Relaxed structures from a DFT study of these cases:
- Fe on Ga's site with added H near the interface of amorphous Al2O3 on amorphous InGaZnO4
- Fe on Ga's site near the interface of amorphous Al2O3 on amorphous InGaZnO4

They can include metastable forms and reference structures, such as a clean host or a free molecule. Learned potentials proposed many of the starting structures, and made any amorphous part.

A periodic cell (Al52FeGa19HIn20O158Zn20, charge +1, net moment 1 μB), relaxed in r2SCAN:
271
Lattice="11 0 0 0 11 0 0 0 25.6374" pbc="T T T"
O 7.572 9.482 0.214
O 0.273 9.914 0.231
Ga 8.297 3.752 0.307
In 2.57 3.946 0.494
Zn 6.944 0.254 0.678
Zn 3.545 0.54 0.669
O 5.698 7.187 0.651
In 9.407 9.086 1.045
Ga 5.69 5.301 1.07
O 8.963 5.328 1.091
In 3.57 7.511 1.08
O 1.384 7.718 1.13
O 5.844 3.227 1.169
In 10.945 6.138 1.158
O 3.835 5.382 1.321
O 3.08 2.196 1.644
O 9.081 2.661 1.604
Zn 10.987 2.889 1.634
O 3.336 9.82 1.601
O 0.404 0.964 1.736
Zn 1.458 9.643 1.833
O 0.927 4.471 2.177
O 5.825 0.29 2.352
O 9.638 7.541 2.529
O 8.787 10.6 2.456
Ga 5.789 2.122 2.571
O 6.385 5.555 2.862
Zn 8.44 5.812 2.948
Ga 10.36 0.303 3.083
O 4.283 7.699 3.09
Ga 2.832 2.02 3.44
Zn 8.849 2.88 3.502
O 0.395 9.729 3.493
In 4.26 9.882 3.496
O 1.046 6.71 3.713
O 7.149 2.107 3.829
O 4.584 2.687 3.893
Zn 4.968 4.699 3.955
Ga 1.329 4.869 3.974
Ga 10.731 7.979 3.962
In 7.364 10.926 4.117
O 2.908 0.369 4.197
O 9.353 4.553 4.257
Zn 2.864 7.117 4.274
In 6.019 7.323 4.287
O 1.619 3.007 4.359
O 10.097 1.467 4.486
O 6.018 9.388 4.46
O 3.195 5.185 4.582
O 7.913 6.89 4.995
Zn 1.583 10.182 5.037
O 2.939 8.83 5.136
Ga 5.714 2.437 5.493
O 6.152 4.252 5.533
O 8.751 10.071 5.471
Zn 0.12 2.947 5.652
O 10.643 8.127 5.765
O 6.571 0.901 5.936
O 0.844 4.91 5.916
In 8.278 4.989 5.959
O 5.03 6.827 6.119
In 2.785 4.066 6.406
In 9.755 0.546 6.483
O 4.151 2.367 6.613
In 8.65 8.239 6.559
Zn 0.272 6.543 6.735
O 0.815 10.753 6.735
In 3.843 8.277 6.945
O 9.722 2.632 7.032
Zn 2.749 0.933 7.062
O 1.503 2.522 7.171
Zn 5.645 5.372 7.32
O 4.133 10.379 7.307
O 9.385 6.311 7.389
O 1.718 7.693 7.631
In 6.345 10.822 7.652
O 7.423 4.416 7.788
O 7.017 8.813 7.752
Ga 0.794 9.311 7.909
O 8.419 0.419 8.144
O 3.984 4.529 8.101
In 8.068 2.549 8.521
Ga 4.396 2.693 8.578
O 10.093 9.072 8.629
O 6.058 1.861 8.671
In 0.216 3.04 8.763
Zn 8.527 5.509 9.016
O 3.32 1.146 9.104
O 4.159 8.308 9.083
O 5.89 6.114 9.201
Ga 3.864 10.215 9.206
O 1.937 9.765 9.376
O 10.93 1.121 9.533
Zn 2.194 7.629 9.612
In 6.298 8.13 9.589
O 9.429 3.813 9.653
O 5.692 10.348 9.808
O 1.662 3.873 9.999
In 9.347 10.93 9.996
Zn 1.639 0.558 10.085
Ga 4.557 5.289 10.149
Ga 9.932 7.917 10.121
O 8.264 7.08 10.202
O 4.501 3.419 10.399
O 0.419 6.92 10.357
Zn 6.107 1.217 10.561
O 8.051 1.504 10.589
O 3.105 6.377 10.772
Ga 2.855 3.027 11.217
O 9.726 9.365 11.31
In 1.096 5.291 11.524
O 2.187 1.399 11.696
In 9.173 2.841 11.728
Fe 4.305 7.517 11.795
O 5.381 5.965 11.893
Zn 7.507 6.293 11.94
O 3.417 9.258 11.855
O 5.898 8.458 12.046
O 5.229 1.179 12.248
O 10.93 3.681 12.278
O 8.102 4.551 12.372
Zn 5.026 10.289 12.438
O 2.808 4.277 12.552
O 10.119 1.04 12.736
Ga 0.93 1.273 13.02
Ga 9.778 8.948 13.112
O 8.319 7.729 13.224
Zn 4.457 4.805 13.292
H 2.739 6.393 13.303
Ga 2.22 9.159 13.258
O 3.247 7.217 13.39
O 0.542 8.274 13.409
O 0.632 5.642 13.619
Ga 5.974 1.995 13.68
O 7.823 2.183 13.748
Ga 6.72 8.418 13.814
O 1.55 10.769 13.896
O 5.904 3.811 13.985
Al 7.776 4.071 14.038
Al 0.091 4.017 14.07
O 6.291 10.182 14.085
O 1.002 2.516 14.316
O 9.505 9.92 14.624
Al 0.609 6.995 14.67
In 9.332 1.046 14.775
O 9.45 3.841 14.829
O 7.457 5.589 15.012
O 3.132 9.171 14.973
O 5.704 7.601 15.221
O 4.135 5.685 15.295
O 5.348 1.439 15.369
Al 3.688 7.496 15.367
Al 2.007 10.415 15.633
O 2.004 6.777 15.678
O 10.203 7.235 15.658
Al 6.212 10.922 15.687
O 3.091 3.392 15.818
Al 5.826 5.671 15.811
O 0.689 4.277 16.036
Al 8.625 6.488 16.05
Al 1.425 2.515 16.058
Al 2.473 5.039 16.056
Al 9.832 8.984 16.129
O 7.853 0.297 16.227
O 2.27 0.992 16.281
O 8.16 8.247 16.324
O 0.518 9.639 16.327
O 10.544 1.877 16.442
Al 4.609 2.746 16.398
Al 9.816 3.571 16.648
O 5.754 4.09 16.754
O 5.525 9.739 16.786
Al 6.507 8.208 16.935
O 8.08 2.797 17.227
O 8.919 5.135 17.182
O 3.954 7.661 17.285
O 6.646 6.383 17.351
Al 7.281 4.306 17.62
O 2.752 10.142 17.626
Al 7.909 1.145 17.775
O 2.523 5.218 17.828
O 4.309 1.927 17.915
Al 4.209 9.303 17.867
O 1.549 2.581 18.033
Al 1.007 9.583 18.041
Al 2.648 1.054 18.122
Al 2.732 6.87 18.344
O 10.329 3.511 18.474
O 1.375 7.954 18.546
O 10.166 9.096 18.458
O 6.491 0.522 18.634
Al 10.899 1.787 18.625
Al 1.161 4.305 18.624
O 9.34 0.808 18.743
O 6.738 8.491 18.707
O 0.895 0.198 18.796
O 0.121 5.748 18.857
Al 7.203 6.774 19.143
Al 9.462 5.045 19.195
Al 10.696 7.435 19.244
O 7.468 4.741 19.323
O 8.945 6.838 19.302
Al 5.126 1.507 19.463
O 4.552 9.337 19.636
Al 9.481 10.285 19.626
Al 6.386 9.96 19.794
O 3.343 0.874 19.863
O 3.458 6.736 19.947
O 1.874 4.243 20.33
O 5.948 6.383 20.344
O 0.458 1.909 20.421
O 5.994 2.798 20.444
O 8.003 10.165 20.499
Al 0.986 0.192 20.695
Al 6.152 4.618 20.788
Al 4.848 7.755 20.754
O 2.078 9.753 20.833
O 5.571 0.348 20.869
O 9.773 4.712 20.924
Al 3.763 10.473 20.947
O 0.112 7.479 20.972
O 10.463 10.341 21.045
Al 2.947 5.468 21.059
O 6.207 8.777 21.45
Al 1.292 2.996 21.465
O 4.376 4.566 21.629
Al 6.6 1.658 21.818
Al 0.053 5.788 21.799
Al 1.665 8.173 21.763
O 3.614 8.24 22.009
O 1.819 6.279 22.149
Al 7.594 9.615 22.133
O 8.268 2.34 22.243
O 7.191 4.854 22.294
Al 8.879 4.197 22.381
O 0.999 0.468 22.509
O 2.688 2.456 22.488
O 0.426 3.97 22.626
Al 10.611 10.239 22.85
O 3.868 10.936 22.753
Al 4.139 3.367 22.915
O 6.983 0.1 22.999
O 9.066 9.079 22.979
O 5.609 2.398 23.122
O 9.782 5.945 23.072
Al 2.464 0.853 23.297
O 0.768 8.856 23.263
O 5.027 6.435 23.591
Al 4.144 7.904 23.638
Al 6.582 5.757 23.704
Al 5.348 10.829 23.743
Al 9.278 7.463 23.757
Al 8.71 1.728 23.867
O 10.004 0.533 24.17
O 9.314 3.546 24.201
O 7.579 7.167 24.188
O 5.359 9.121 24.246
Al 0.102 3.934 24.325
O 4.055 3.474 24.682
O 2.827 8.046 24.767
O 2.143 0.531 24.957
Al 5.713 2.647 25.017
Al 1.042 8.394 25.006
O 6.692 4.606 25.091
O 5.196 0.811 25.23
O 7.504 1.953 25.175
O 0.995 5.15 25.207
O 10.266 7.662 25.222
Al 6.557 8.222 25.199
O 0.585 2.576 25.341
Al 0.438 0.744 25.497

A periodic cell (Al52FeGa19HIn20O158Zn20, charge +1, net moment 1 μB), relaxed in r2SCAN:
271
Lattice="11 0 0 0 11 0 0 0 25.6374" pbc="T T T"
O 7.583 9.492 0.225
O 0.287 9.926 0.247
Ga 8.31 3.761 0.316
In 2.583 3.953 0.503
Zn 6.957 0.263 0.689
Zn 3.558 0.546 0.679
O 5.713 7.198 0.671
Ga 5.7 5.309 1.078
O 8.978 5.335 1.106
In 3.581 7.518 1.087
O 1.396 7.729 1.143
In 9.418 9.099 1.054
O 5.853 3.233 1.181
In 10.957 6.15 1.172
O 3.847 5.389 1.332
O 9.088 2.668 1.614
Zn 10.992 2.9 1.643
O 3.345 9.827 1.608
O 3.088 2.204 1.652
O 0.415 0.977 1.752
Zn 1.468 9.652 1.852
O 0.934 4.476 2.191
O 5.831 0.296 2.362
O 9.64 7.555 2.54
O 8.794 10.616 2.463
Ga 5.792 2.127 2.581
O 6.39 5.56 2.873
Zn 8.446 5.826 2.957
Ga 10.366 0.314 3.094
O 4.279 7.708 3.101
Ga 2.831 2.023 3.445
Zn 8.844 2.889 3.507
O 0.397 9.739 3.508
In 4.263 9.887 3.505
O 1.041 6.721 3.719
O 7.15 2.11 3.842
O 4.583 2.691 3.899
Zn 4.963 4.702 3.953
Ga 1.327 4.88 3.982
Ga 10.729 7.991 3.976
In 7.362 10.931 4.121
O 2.903 0.368 4.191
O 9.354 4.556 4.269
Zn 2.859 7.129 4.285
In 6.015 7.326 4.288
O 1.633 3.015 4.383
O 10.102 1.479 4.5
O 6.02 9.39 4.468
O 3.192 5.197 4.582
O 7.913 6.896 4.994
Zn 1.588 10.191 5.053
O 2.937 8.832 5.159
Ga 5.699 2.437 5.504
O 6.141 4.253 5.537
O 8.754 10.076 5.467
Zn 0.108 2.963 5.655
O 10.638 8.129 5.779
O 6.546 0.894 5.941
O 0.833 4.916 5.919
In 8.267 4.997 5.961
O 5.034 6.838 6.124
In 2.777 4.055 6.389
In 9.752 0.549 6.484
O 4.131 2.348 6.614
In 8.637 8.249 6.561
Zn 0.255 6.543 6.749
O 0.816 10.757 6.752
O 9.716 2.638 7.05
In 3.842 8.274 6.967
Zn 2.728 0.927 7.101
O 1.491 2.532 7.194
Zn 5.628 5.367 7.31
O 4.103 10.37 7.347
O 9.361 6.323 7.401
O 1.708 7.683 7.665
In 6.312 10.83 7.663
O 7.419 4.402 7.781
O 7.022 8.829 7.777
Ga 0.804 9.313 7.931
O 8.401 0.443 8.132
O 3.971 4.529 8.071
In 8.057 2.564 8.544
Ga 4.369 2.71 8.579
O 10.075 9.105 8.608
O 6.036 1.897 8.686
In 0.175 3.029 8.751
Zn 8.466 5.526 9.018
O 3.299 1.161 9.123
O 4.158 8.287 9.107
O 5.943 6.115 9.182
Ga 3.836 10.19 9.255
O 1.916 9.763 9.408
O 10.932 1.13 9.569
Zn 2.207 7.539 9.627
In 6.301 8.15 9.622
O 9.431 3.858 9.706
O 5.676 10.366 9.79
O 1.518 3.99 10.042
In 9.339 10.93 9.961
Zn 1.646 0.558 10.132
Ga 9.879 7.965 10.093
Ga 4.658 5.322 10.202
O 8.25 7.09 10.22
O 0.341 6.921 10.3
O 4.419 3.463 10.404
Zn 6.058 1.215 10.553
O 8.018 1.481 10.569
O 3.172 6.356 10.789
Ga 2.749 3.137 11.176
O 9.716 9.389 11.298
In 0.463 5.223 11.431
O 2.151 1.511 11.706
In 9.063 2.728 11.825
Fe 4.307 7.593 11.813
O 3.432 9.343 11.794
H 2.869 5.301 11.947
O 5.428 5.991 11.914
Zn 7.508 6.311 11.981
O 5.944 8.509 11.995
O 5.205 1.208 12.242
O 10.872 3.488 12.332
O 8.181 4.584 12.408
O 2.813 4.471 12.516
Zn 5.027 10.317 12.453
O 10.098 0.958 12.794
Ga 0.915 1.237 13.039
Ga 9.816 8.98 13.107
O 8.342 7.757 13.227
Ga 2.328 9.073 13.28
Zn 4.478 5.074 13.434
O 3.446 7.324 13.413
O 0.577 8.264 13.351
O 0.347 5.601 13.523
Ga 5.923 2.052 13.664
O 7.792 2.184 13.703
Ga 6.729 8.44 13.79
O 1.591 10.731 13.858
O 5.895 3.862 13.954
Al 0.051 3.961 14.129
Al 7.761 4.088 14.056
O 6.285 10.199 14.082
O 1.038 2.496 14.322
Al 0.617 6.946 14.556
O 9.527 9.914 14.641
In 9.312 1.044 14.81
O 9.412 3.745 14.872
O 7.492 5.597 15.043
O 3.155 9.211 15.045
O 5.781 7.621 15.243
Al 3.708 7.507 15.283
O 5.348 1.474 15.362
O 4.189 5.703 15.353
O 2.017 6.733 15.548
O 10.258 7.227 15.622
Al 1.999 10.434 15.608
Al 6.196 10.944 15.679
O 3.108 3.411 15.812
Al 5.873 5.723 15.873
O 0.693 4.281 15.983
Al 2.484 5.056 16.046
Al 1.447 2.519 16.071
Al 8.69 6.491 16.051
Al 9.893 8.96 16.114
O 7.836 0.329 16.227
O 2.287 0.994 16.288
Al 4.626 2.774 16.412
O 8.236 8.235 16.378
O 0.539 9.66 16.352
O 10.564 1.873 16.473
Al 9.8 3.546 16.688
O 5.787 4.106 16.768
O 5.558 9.753 16.8
Al 6.568 8.239 16.948
O 8.942 5.139 17.197
O 8.092 2.801 17.271
O 3.949 7.665 17.268
O 6.666 6.405 17.395
Al 7.302 4.319 17.65
O 2.779 10.17 17.687
Al 7.914 1.145 17.797
O 2.51 5.238 17.814
O 4.326 1.948 17.924
Al 4.224 9.298 17.856
O 1.57 2.598 18.033
Al 2.668 1.056 18.134
Al 1.039 9.595 18.065
Al 2.761 6.879 18.349
O 10.35 3.518 18.491
O 10.208 9.102 18.506
Al 10.916 1.789 18.63
O 1.4 7.954 18.551
O 6.499 0.533 18.653
Al 1.181 4.313 18.65
O 6.777 8.517 18.724
O 0.909 0.215 18.814
O 9.353 0.807 18.751
O 0.141 5.753 18.889
Al 9.482 5.056 19.222
Al 7.23 6.8 19.166
O 8.97 6.846 19.33
Al 10.723 7.447 19.266
O 7.496 4.75 19.35
Al 5.136 1.523 19.477
O 4.574 9.341 19.64
Al 9.499 10.291 19.646
Al 6.401 9.975 19.808
O 3.361 0.897 19.881
O 3.486 6.735 19.95
O 1.907 4.248 20.343
O 0.476 1.926 20.431
O 5.974 6.399 20.362
O 6.008 2.811 20.458
O 8.018 10.184 20.518
Al 1 0.208 20.71
Al 6.173 4.632 20.803
Al 4.866 7.77 20.76
O 2.093 9.767 20.847
O 5.584 0.36 20.885
O 9.796 4.716 20.948
O 0.133 7.491 20.995
Al 3.78 10.485 20.95
Al 2.971 5.48 21.074
O 10.476 10.361 21.067
Al 1.315 3.005 21.48
O 6.222 8.79 21.468
O 4.4 4.582 21.647
Al 6.614 1.668 21.829
Al 0.074 5.798 21.819
Al 1.683 8.186 21.779
O 3.63 8.243 22.017
Al 7.611 9.628 22.148
O 1.841 6.288 22.162
O 8.283 2.35 22.256
O 7.209 4.865 22.312
Al 8.892 4.203 22.397
O 1.015 0.486 22.524
O 2.711 2.464 22.501
O 0.456 3.983 22.642
O 3.883 10.94 22.764
Al 4.158 3.378 22.927
Al 10.627 10.253 22.866
O 7.001 0.112 23.017
O 9.082 9.089 22.994
O 5.626 2.408 23.136
O 9.803 5.954 23.093
Al 2.483 0.862 23.309
O 0.786 8.872 23.279
O 5.042 6.444 23.618
Al 4.158 7.913 23.648
Al 6.598 5.767 23.72
Al 9.293 7.474 23.771
Al 5.363 10.836 23.753
Al 8.72 1.732 23.879
O 10.018 0.543 24.187
O 9.329 3.554 24.212
O 7.595 7.176 24.204
Al 0.117 3.946 24.338
O 5.37 9.13 24.259
O 4.071 3.484 24.695
O 2.84 8.054 24.777
O 2.157 0.542 24.969
Al 5.726 2.652 25.029
Al 1.056 8.407 25.02
O 6.708 4.617 25.108
O 5.209 0.819 25.24
O 7.517 1.963 25.187
O 1.008 5.161 25.224
O 10.281 7.675 25.236
Al 6.568 8.23 25.212
O 0.599 2.588 25.355
Al 0.453 0.755 25.51

A periodic cell (Al52FeGa19HIn20O158Zn20, charge +1, net moment 1 μB), relaxed in r2SCAN:
271
Lattice="11 0 0 0 11 0 0 0 25.6374" pbc="T T T"
O 7.577 9.481 0.226
O 0.278 9.911 0.239
Ga 8.305 3.741 0.312
In 2.579 3.943 0.505
Zn 6.934 0.246 0.678
Zn 3.546 0.542 0.676
O 5.711 7.188 0.662
In 9.414 9.086 1.048
Ga 5.699 5.3 1.069
O 8.98 5.314 1.093
In 3.584 7.515 1.078
O 1.397 7.717 1.133
O 5.846 3.223 1.173
In 10.957 6.136 1.154
O 3.845 5.384 1.326
O 9.086 2.651 1.615
Zn 10.991 2.885 1.639
O 3.34 9.832 1.624
O 0.41 0.96 1.745
O 3.08 2.189 1.661
Zn 1.464 9.641 1.837
O 0.936 4.465 2.177
O 5.833 0.281 2.365
O 9.645 7.533 2.521
O 8.803 10.583 2.487
Ga 5.798 2.114 2.57
O 6.404 5.552 2.86
Zn 8.46 5.796 2.946
Ga 10.375 0.299 3.098
O 4.309 7.711 3.084
Ga 2.844 2.015 3.458
Zn 8.864 2.869 3.514
O 0.408 9.722 3.501
In 4.272 9.893 3.511
O 1.056 6.708 3.699
O 7.159 2.103 3.826
O 4.599 2.687 3.889
Zn 4.987 4.698 3.957
Ga 1.339 4.87 3.969
Ga 10.734 7.969 3.952
In 7.387 10.923 4.137
Zn 2.878 7.112 4.241
O 2.914 0.378 4.261
O 9.374 4.543 4.265
In 6.052 7.324 4.262
O 1.632 3.013 4.369
O 10.116 1.453 4.51
O 6.029 9.39 4.487
O 3.21 5.19 4.569
O 7.943 6.894 4.987
O 2.951 8.816 5.121
Zn 1.573 10.144 5.057
Ga 5.746 2.44 5.479
O 6.182 4.252 5.524
O 8.759 10.086 5.526
Zn 0.121 2.963 5.653
O 10.651 8.131 5.749
O 6.614 0.917 5.944
O 0.857 4.929 5.914
In 8.29 4.992 5.961
O 5.082 6.814 6.102
In 2.796 4.076 6.392
In 9.805 0.544 6.531
O 4.167 2.376 6.576
In 8.666 8.237 6.566
Zn 0.278 6.562 6.722
O 0.874 10.737 6.783
In 3.917 8.293 6.889
Zn 2.769 0.953 6.965
O 9.728 2.643 7.034
O 1.507 2.542 7.169
O 4.197 10.399 7.237
Zn 5.662 5.371 7.332
O 9.396 6.32 7.394
O 1.74 7.709 7.625
In 6.412 10.824 7.649
O 7.434 4.423 7.791
O 7.036 8.807 7.784
Ga 0.859 9.327 8.007
O 4.002 4.528 8.076
O 8.453 0.412 8.182
In 8.091 2.553 8.523
Ga 4.41 2.704 8.535
O 6.074 1.862 8.644
O 10.155 9.076 8.677
In 0.226 3.096 8.766
O 3.339 1.163 9.031
Zn 8.523 5.526 9.027
O 4.168 8.316 9.007
Ga 3.908 10.254 9.102
O 5.928 6.097 9.238
O 10.915 1.14 9.467
Zn 2.278 7.388 9.487
O 2.018 9.813 9.466
In 6.278 8.124 9.61
O 9.431 3.829 9.657
O 5.672 10.359 9.843
Zn 1.651 0.683 9.984
O 1.682 3.882 10.016
In 9.37 10.946 10.061
Ga 4.66 5.238 10.243
O 8.3 7.09 10.226
Ga 9.99 7.903 10.154
O 4.531 3.372 10.389
O 0.48 6.89 10.366
Zn 6.087 1.298 10.55
O 8.042 1.52 10.592
O 3.182 6.318 10.77
H 2.694 9.485 11.044
Ga 2.87 3.01 11.224
O 9.761 9.355 11.336
In 1.151 5.29 11.616
O 2.19 1.372 11.672
In 9.178 2.842 11.735
O 3.283 9.279 11.805
Fe 4.282 7.407 11.917
O 5.414 5.939 11.953
Zn 7.583 6.301 11.978
O 5.806 8.476 12.077
O 5.197 1.192 12.233
O 10.966 3.61 12.274
Zn 5.146 10.308 12.34
O 8.123 4.547 12.391
O 2.804 4.224 12.572
O 10.11 0.999 12.713
Ga 0.932 1.218 13.007
Ga 9.782 8.956 13.143
O 8.29 7.761 13.223
Zn 4.348 4.887 13.412
O 0.516 8.232 13.442
Ga 2.24 9.027 13.398
O 3.313 7.366 13.452
O 0.492 5.596 13.628
Ga 5.926 2.02 13.679
O 7.782 2.167 13.721
Ga 6.69 8.419 13.838
O 1.565 10.714 13.887
O 5.873 3.834 13.973
Al 7.75 4.053 14.046
Al 0.063 3.951 14.077
O 6.288 10.19 14.084
O 0.966 2.441 14.334
O 9.51 9.931 14.649
Al 0.589 6.936 14.678
In 9.315 1.063 14.775
O 9.423 3.745 14.841
O 7.473 5.578 15.025
O 3.138 9.205 15.099
O 5.722 7.593 15.249
O 4.142 5.681 15.319
Al 3.681 7.488 15.331
O 5.327 1.446 15.369
Al 1.981 10.435 15.647
O 1.994 6.755 15.673
O 10.2 7.228 15.691
Al 6.197 10.93 15.686
O 3.081 3.389 15.814
Al 5.839 5.674 15.825
O 0.675 4.252 16.024
Al 1.416 2.501 16.074
Al 2.459 5.034 16.062
Al 8.618 6.491 16.087
Al 9.84 8.981 16.148
O 7.837 0.314 16.225
O 2.279 0.993 16.304
O 8.164 8.257 16.343
Al 4.599 2.749 16.41
O 0.511 9.655 16.358
O 10.543 1.856 16.485
Al 9.806 3.547 16.669
O 5.755 4.089 16.763
O 5.53 9.744 16.798
Al 6.509 8.214 16.95
O 8.924 5.118 17.192
O 8.075 2.79 17.253
O 3.96 7.649 17.294
O 6.673 6.379 17.359
Al 7.28 4.3 17.635
O 2.75 10.158 17.691
Al 7.902 1.136 17.787
O 2.514 5.209 17.833
O 4.309 1.934 17.931
Al 4.201 9.296 17.862
O 1.551 2.578 18.048
Al 2.65 1.052 18.146
Al 1.013 9.582 18.068
Al 2.737 6.862 18.345
O 10.329 3.505 18.491
O 10.171 9.088 18.483
O 6.485 0.517 18.649
Al 10.891 1.777 18.627
Al 1.163 4.294 18.645
O 1.378 7.944 18.554
O 6.739 8.485 18.722
O 0.88 0.197 18.82
O 9.329 0.799 18.758
O 0.126 5.739 18.878
Al 9.465 5.037 19.206
Al 7.208 6.771 19.156
O 7.469 4.738 19.337
O 8.949 6.83 19.308
Al 10.701 7.428 19.254
Al 5.125 1.507 19.477
O 4.554 9.335 19.642
Al 9.481 10.28 19.64
Al 6.383 9.958 19.802
O 3.344 0.884 19.888
O 3.461 6.728 19.951
O 1.883 4.236 20.344
O 0.453 1.91 20.435
O 5.951 6.38 20.355
O 5.994 2.796 20.457
O 8.001 10.155 20.509
Al 0.978 0.193 20.709
Al 6.155 4.616 20.798
Al 4.848 7.755 20.753
O 2.074 9.753 20.845
O 5.573 0.345 20.884
O 9.773 4.709 20.937
O 0.11 7.477 20.984
Al 3.761 10.469 20.952
Al 2.951 5.466 21.07
O 10.457 10.342 21.064
Al 1.296 2.99 21.476
O 6.204 8.772 21.467
O 4.38 4.567 21.645
Al 6.603 1.655 21.824
Al 0.055 5.784 21.807
Al 1.665 8.17 21.769
O 3.614 8.234 22.012
Al 7.595 9.61 22.142
O 1.821 6.277 22.157
O 8.27 2.337 22.252
O 7.194 4.85 22.305
Al 8.88 4.19 22.39
O 0.997 0.466 22.525
O 2.691 2.451 22.503
O 0.43 3.967 22.634
O 3.868 10.928 22.763
Al 4.141 3.362 22.924
Al 10.611 10.235 22.862
O 6.992 0.099 23.011
O 9.067 9.075 22.992
O 5.611 2.391 23.132
O 9.789 5.938 23.087
Al 2.466 0.847 23.306
O 0.771 8.853 23.272
O 5.032 6.437 23.613
Al 4.152 7.907 23.639
Al 6.587 5.756 23.712
Al 5.352 10.829 23.745
Al 9.285 7.459 23.765
Al 8.709 1.718 23.873
O 10.003 0.527 24.185
O 9.318 3.537 24.21
O 7.587 7.163 24.198
Al 0.106 3.93 24.332
O 5.366 9.123 24.254
O 4.06 3.47 24.693
O 2.837 8.057 24.773
O 2.146 0.528 24.967
Al 5.717 2.643 25.023
Al 1.05 8.395 25.01
O 6.7 4.604 25.1
O 5.199 0.807 25.238
O 7.507 1.95 25.184
O 1.006 5.145 25.211
O 10.275 7.66 25.229
Al 6.564 8.22 25.203
O 0.588 2.573 25.35
Al 0.441 0.742 25.503
